Relaxed structures: R-3m KDyS2(10-14) on Pm-3m SrTiO3(110)

2 cells of KDyS2(10-14) on 3 of SrTiO3(110), with [1-210] along [001]; the film is strained by −2.9% and −4.1% in the plane and +1.5% along its normal. The learned potential PET-MAD placed the film on the substrate, for up to three pairs of terminations. DFT then relaxed up to 6 Å on each side of the interface, with the rest of the substrate held and the rest of the film rigid, and the same atoms of each slab alone.

The interface (14 Dy, 14 K, 63 O, 28 S, 21 Sr and 21 Ti atoms), relaxed in r2SCAN+rVV10:
161
Lattice="3.902 0 0 0 16.5547 0 0 0 53.76" pbc="T T F"
O 1.954 4.438 7.297
O 1.954 9.956 7.297
O 1.954 15.475 7.297
O 0.002 2.602 8.203
O 0.002 8.12 8.203
O 0.002 13.638 8.203
Ti 1.952 3.034 8.326
Ti 1.952 8.552 8.326
Ti 1.952 14.07 8.326
Sr 0.001 0.075 8.379
Sr 0.001 5.593 8.379
Sr 0.001 11.111 8.379
O 1.952 1.203 9.616
O 1.952 6.721 9.616
O 1.952 12.239 9.616
O 1.95 3.964 9.876
O 1.95 9.482 9.876
O 1.95 15.001 9.876
Ti 1.953 0.065 11.103
Sr 0.001 2.793 11.149
O 0 5.502 11.111
Ti 1.953 5.583 11.103
Sr 0.001 8.312 11.149
O 0 11.02 11.111
Ti 1.953 11.102 11.103
Sr 0.001 13.83 11.149
O 0 16.538 11.111
O 1.951 1.38 12.496
O 1.951 4.139 12.496
O 1.951 6.898 12.496
O 1.951 9.657 12.496
O 1.951 12.416 12.496
O 1.951 15.175 12.496
Sr 0 0 13.875
O 0 2.759 13.875
Ti 1.951 2.759 13.875
Sr 0 5.518 13.875
O 0 8.277 13.875
Ti 1.951 8.277 13.875
Sr 0 11.037 13.875
O 0 13.796 13.875
Ti 1.951 13.796 13.875
O 1.951 1.38 15.255
O 1.951 4.139 15.255
O 1.951 6.898 15.255
O 1.951 9.657 15.255
O 1.951 12.416 15.255
O 1.951 15.175 15.255
O 0 0 16.634
Ti 1.951 0 16.634
Sr 0 2.759 16.634
O 0 5.518 16.634
Ti 1.951 5.518 16.634
Sr 0 8.277 16.634
O 0 11.037 16.634
Ti 1.951 11.037 16.634
Sr 0 13.796 16.634
O 1.951 1.38 18.014
O 1.951 4.139 18.014
O 1.951 6.898 18.014
O 1.951 9.657 18.014
O 1.951 12.416 18.014
O 1.951 15.175 18.014
Sr 0 0 19.394
O 0 2.759 19.394
Ti 1.951 2.759 19.394
Sr 0 5.518 19.394
O 0 8.277 19.394
Ti 1.951 8.277 19.394
Sr 0 11.037 19.394
O 0 13.796 19.394
Ti 1.951 13.796 19.394
O 1.95 4.188 20.698
O 1.952 9.67 20.722
O 1.955 15.215 20.668
O 1.955 1.433 20.853
O 1.949 6.958 20.896
O 1.952 12.431 20.852
Sr 3.898 2.804 21.99
Sr 0.001 8.273 22.116
Sr 3.899 13.803 22.082
O 0.008 16.536 22.093
O 3.898 5.514 22.164
Ti 1.96 5.577 22.233
O 0.002 10.95 22.155
Ti 1.946 11.053 22.166
Ti 1.925 16.54 22.159
O 1.953 14.891 23.223
O 1.949 3.893 23.292
O 1.952 9.364 23.404
O 1.953 12.088 23.714
O 1.956 0.948 23.787
O 1.95 6.546 23.858
O 0.002 2.525 24.631
Ti 1.944 2.705 24.624
O 0.001 13.698 24.657
Ti 1.949 13.938 24.77
Ti 1.953 8.424 24.929
Sr 0.001 11.082 24.947
O 0 8.04 25.07
Sr 3.901 16.515 25.127
Sr 0.001 5.275 25.163
O 1.951 15.286 25.895
O 1.955 3.744 26.081
O 1.952 9.851 26.06
S 0.004 12.62 27.594
S 0.005 1.076 28.246
Dy 1.955 3.065 28.221
S 0.004 4.876 28.249
Dy 1.955 10.851 28.202
K 1.956 15.072 28.392
K 1.956 7.001 28.551
S 0.004 9.116 28.659
S 1.956 2.902 31.017
S 1.955 11.213 30.985
Dy 0.005 1.079 31.19
K 0.005 13.459 31.244
Dy 0.004 9.365 31.317
K 0.005 5.2 31.355
S 1.956 15.77 31.458
S 1.956 7.501 31.561
S 0.006 1.158 34.037
S 0.006 9.435 34.037
K 1.956 3.437 34.252
Dy 1.956 7.576 34.252
K 1.956 11.715 34.252
Dy 1.956 15.853 34.252
S 0.004 5.715 34.471
S 0.004 13.992 34.471
S 1.957 7.64 37.016
S 1.957 15.917 37.016
K 0.005 1.642 37.231
Dy 0.005 5.781 37.231
K 0.005 9.919 37.231
Dy 0.005 14.058 37.231
S 1.955 3.92 37.45
S 1.955 12.197 37.45
S 0.006 5.845 39.995
S 0.006 14.122 39.995
Dy 1.956 3.985 40.21
K 1.956 8.124 40.21
Dy 1.956 12.263 40.21
K 1.956 16.401 40.21
S 0.004 2.124 40.428
S 0.004 10.401 40.428
S 1.957 4.034 42.99
S 1.957 12.312 42.99
Dy 0.005 2.208 43.202
K 0.007 6.286 43.226
Dy 0.005 10.485 43.202
K 0.007 14.563 43.226
S 1.955 0.313 43.306
S 1.955 8.59 43.306
Dy 1.956 0.245 45.961
S 0.006 2.146 45.971
Dy 1.956 8.523 45.961
S 0.006 10.423 45.971
K 1.96 4.458 46.446
S 0.006 6.797 46.403
K 1.96 12.735 46.446
S 0.006 15.075 46.403

The strained slab of R-3m KDyS2(10-14) alone (14 Dy, 14 K and 28 S atoms), relaxed in r2SCAN+rVV10:
56
Lattice="3.902 0 0 0 16.5547 0 0 0 32" pbc="T T F"
S 0.007 4.717 6.834
K 1.959 7.065 6.791
S 0.008 12.994 6.834
K 1.96 15.343 6.788
S 0.008 1.099 7.28
Dy 1.959 2.992 7.293
S 0.008 9.377 7.28
Dy 1.959 11.27 7.293
S 1.959 2.939 9.926
S 1.959 11.216 9.926
Dy 0.008 1.044 10.043
K 0.008 5.247 10.021
Dy 0.008 9.321 10.043
K 0.008 13.523 10.023
S 1.959 7.501 10.25
S 1.959 15.778 10.251
S 0.008 1.138 12.809
S 0.008 9.416 12.809
K 1.959 3.417 13.025
Dy 1.958 7.556 13.025
K 1.959 11.695 13.025
Dy 1.958 15.834 13.025
S 0.006 5.695 13.243
S 0.006 13.973 13.243
S 1.959 7.62 15.788
S 1.959 15.898 15.788
K 0.007 1.622 16.003
Dy 0.007 5.761 16.003
K 0.007 9.899 16.003
Dy 0.007 14.038 16.003
S 1.957 3.9 16.222
S 1.957 12.177 16.222
S 0.008 5.825 18.767
S 0.008 14.102 18.767
Dy 1.958 3.965 18.982
K 1.959 8.104 18.982
Dy 1.958 12.243 18.982
K 1.959 16.381 18.982
S 0.006 2.104 19.201
S 0.006 10.382 19.201
S 1.959 4.014 21.762
S 1.959 12.292 21.762
Dy 0.007 2.188 21.975
K 0.009 6.266 21.998
Dy 0.007 10.465 21.975
K 0.009 14.543 21.998
S 1.958 0.293 22.078
S 1.958 8.571 22.078
Dy 1.959 0.226 24.733
S 0.009 2.126 24.744
Dy 1.959 8.503 24.733
S 0.009 10.403 24.744
K 1.963 4.438 25.218
S 0.009 6.778 25.175
K 1.963 12.715 25.218
S 0.009 15.055 25.175
